Relaxed structures from a DFT study of SiCl2 adsorbed on Si(100)-(2×1), with one H on each dimer atom

They can include metastable forms and reference structures, such as a clean host or a free molecule. Learned potentials proposed many of the starting structures, and made any amorphous part.

A slab (Cl2H24Si57), relaxed in r2SCAN+rVV10 with the first 32 atoms held:
83
Lattice="10.8715 0 0 0 10.8715 0 0 0 31" pbc="T T F"
H 0.806 0.806 5.006
H 6.239 0.804 5
H 1.912 1.912 5.006
H 7.35 1.914 5
H 3.524 3.524 5.006
H 8.957 3.522 5
H 4.63 4.63 5.006
H 10.068 4.632 5
H 0.804 6.239 5
H 6.242 6.242 5.006
H 7.348 7.348 5.006
H 1.914 7.35 5
H 3.522 8.957 5
H 8.959 8.959 5.006
H 4.632 10.068 5
H 10.066 10.066 5.006
Si 0 0 5.928
Si 5.436 0 5.928
Si 2.718 2.718 5.928
Si 8.154 2.718 5.928
Si 0 5.436 5.928
Si 5.436 5.436 5.928
Si 2.718 8.154 5.928
Si 8.154 8.154 5.928
Si 4.077 1.359 7.287
Si 9.513 1.359 7.287
Si 1.359 4.077 7.287
Si 6.795 4.077 7.287
Si 4.077 6.795 7.287
Si 9.513 6.795 7.287
Si 1.359 9.513 7.287
Si 6.795 9.513 7.287
Si 8.132 0.023 8.643
Si 5.461 2.696 8.643
Si 10.847 2.743 8.645
Si 8.178 5.412 8.645
Si 2.696 5.457 8.643
Si 0.022 8.129 8.643
Si 5.414 8.176 8.645
Si 2.739 10.851 8.643
Si 1.357 1.362 9.919
Si 4.077 4.075 9.918
Si 6.797 6.793 9.922
Si 9.515 9.513 9.918
Si 6.805 1.367 10.08
Si 9.511 4.079 10.09
Si 1.352 6.785 10.08
Si 4.076 9.514 10.08
Si 10.866 0.005 11.234
Si 2.713 2.724 11.234
Si 5.436 5.434 11.238
Si 8.155 8.154 11.238
Si 5.44 0.012 11.467
Si 8.165 2.715 11.498
Si 0.003 5.425 11.498
Si 2.706 8.149 11.467
Si 9.601 1.286 12.746
Si 4.008 1.438 12.708
Si 1.433 3.99 12.746
Si 6.706 4.13 12.74
Si 4.13 6.717 12.71
Si 9.46 6.883 12.74
Si 6.873 9.46 12.71
Si 1.281 9.582 12.708
Si 7.587 6.003 13.843
Si 2.239 0.479 13.919
Si 5.896 7.694 13.911
Si 0.545 2.173 13.958
Si 4.907 3.223 13.957
Si 3.218 4.934 13.951
Si 10.367 8.683 13.957
Si 8.656 10.372 13.951
H 2.625 0.093 15.309
H 2.863 5.324 15.345
H 5.563 8.027 15.327
H 8.266 10.727 15.345
H 0.237 2.481 15.375
H 5.259 2.837 15.352
H 7.86 5.728 15.369
H 10.754 8.332 15.351
Cl 8.3 2.968 15.974
Cl 10.623 5.297 15.974
Si 8.687 4.905 16.751

A slab (Cl2H24Si57), relaxed in r2SCAN+rVV10 with the first 32 atoms held:
83
Lattice="10.8715 0 0 0 10.8715 0 0 0 31" pbc="T T F"
H 0.806 0.806 5.006
H 6.239 0.804 5
H 1.912 1.912 5.006
H 7.35 1.914 5
H 3.524 3.524 5.006
H 8.957 3.522 5
H 4.63 4.63 5.006
H 10.068 4.632 5
H 0.804 6.239 5
H 6.242 6.242 5.006
H 7.348 7.348 5.006
H 1.914 7.35 5
H 3.522 8.957 5
H 8.959 8.959 5.006
H 4.632 10.068 5
H 10.066 10.066 5.006
Si 0 0 5.928
Si 5.436 0 5.928
Si 2.718 2.718 5.928
Si 8.154 2.718 5.928
Si 0 5.436 5.928
Si 5.436 5.436 5.928
Si 2.718 8.154 5.928
Si 8.154 8.154 5.928
Si 4.077 1.359 7.287
Si 9.513 1.359 7.287
Si 1.359 4.077 7.287
Si 6.795 4.077 7.287
Si 4.077 6.795 7.287
Si 9.513 6.795 7.287
Si 1.359 9.513 7.287
Si 6.795 9.513 7.287
Si 8.132 0.025 8.643
Si 5.458 2.697 8.642
Si 10.848 2.742 8.645
Si 8.179 5.411 8.645
Si 2.693 5.458 8.643
Si 0.022 8.132 8.643
Si 5.415 8.175 8.643
Si 2.74 10.85 8.645
Si 1.358 1.361 9.922
Si 4.077 4.079 9.917
Si 6.798 6.793 9.919
Si 9.511 9.513 9.918
Si 6.803 1.369 10.08
Si 9.515 4.076 10.09
Si 1.349 6.787 10.08
Si 4.079 9.511 10.08
Si 10.87 0 11.238
Si 2.719 2.72 11.237
Si 5.441 5.431 11.234
Si 8.16 8.149 11.234
Si 5.448 0.005 11.467
Si 8.152 2.729 11.498
Si 10.861 5.439 11.498
Si 2.714 8.142 11.467
Si 9.566 1.271 12.74
Si 4.025 1.437 12.709
Si 1.449 4.025 12.739
Si 6.722 4.165 12.746
Si 4.146 6.717 12.708
Si 9.425 6.869 12.747
Si 6.874 9.444 12.708
Si 1.281 9.566 12.709
Si 0.568 2.152 13.843
Si 2.259 0.46 13.91
Si 5.915 7.676 13.918
Si 4.937 3.22 13.95
Si 3.249 4.931 13.956
Si 7.609 5.981 13.958
Si 10.37 8.655 13.95
Si 8.659 10.343 13.957
H 2.592 0.127 15.326
H 5.293 2.83 15.345
H 5.529 8.061 15.308
H 10.76 8.3 15.345
H 0.298 2.428 15.368
H 2.898 5.317 15.351
H 7.916 5.674 15.375
H 8.272 10.695 15.351
Cl 8.411 2.865 15.965
Cl 10.733 5.194 15.95
Si 10.345 3.264 16.742

A slab (Cl2H24Si57), relaxed in r2SCAN+rVV10 with the first 32 atoms held:
83
Lattice="10.8715 0 0 0 10.8715 0 0 0 31" pbc="T T F"
H 0.806 0.806 5.006
H 6.239 0.804 5
H 1.912 1.912 5.006
H 7.35 1.914 5
H 3.524 3.524 5.006
H 8.957 3.522 5
H 4.63 4.63 5.006
H 10.068 4.632 5
H 0.804 6.239 5
H 6.242 6.242 5.006
H 7.348 7.348 5.006
H 1.914 7.35 5
H 3.522 8.957 5
H 8.959 8.959 5.006
H 4.632 10.068 5
H 10.066 10.066 5.006
Si 0 0 5.928
Si 5.436 0 5.928
Si 2.718 2.718 5.928
Si 8.154 2.718 5.928
Si 0 5.436 5.928
Si 5.436 5.436 5.928
Si 2.718 8.154 5.928
Si 8.154 8.154 5.928
Si 4.077 1.359 7.287
Si 9.513 1.359 7.287
Si 1.359 4.077 7.287
Si 6.795 4.077 7.287
Si 4.077 6.795 7.287
Si 9.513 6.795 7.287
Si 1.359 9.513 7.287
Si 6.795 9.513 7.287
Si 10.862 2.715 8.643
Si 8.18 5.405 8.636
Si 2.701 5.457 8.628
Si 0.021 8.15 8.642
Si 5.386 8.195 8.635
Si 8.139 0.022 8.661
Si 5.464 2.691 8.651
Si 2.736 10.851 8.652
Si 4.079 4.085 9.909
Si 6.778 6.807 9.863
Si 1.371 1.351 9.956
Si 1.373 6.808 10.043
Si 9.552 9.544 9.956
Si 6.784 1.342 10.11
Si 9.519 4.043 10.059
Si 4.048 9.516 10.109
Si 2.705 2.759 11.239
Si 5.454 5.448 11.202
Si 8.112 8.176 11.167
Si 0.06 10.87 11.346
Si 0.002 5.449 11.392
Si 8.194 2.675 11.492
Si 2.719 8.113 11.506
Si 5.394 10.869 11.529
Si 9.344 6.787 12.566
Si 4.011 1.538 12.744
Si 1.433 4.101 12.685
Si 6.761 4.154 12.654
Si 4.203 6.725 12.727
Si 6.869 9.434 12.713
Si 9.635 1.275 12.816
Si 1.177 9.377 12.803
Si 5.004 3.304 13.89
Si 3.255 4.961 13.929
Si 7.67 5.89 13.881
Si 6.017 7.612 13.935
Si 10.191 8.457 13.874
Si 0.433 2.465 14.014
Si 8.653 10.309 13.96
Si 2.503 1.398 14.545
Si 1.859 10.146 14.928
H 10.558 7.934 15.219
H 5.399 2.91 15.273
H 10.776 3.024 15.293
H 2.877 5.318 15.328
H 8.128 5.52 15.252
H 5.744 7.942 15.358
H 8.239 10.624 15.356
H 3.031 2.124 15.737
Cl 3.131 8.733 15.71
Cl 0.38 10.377 16.381
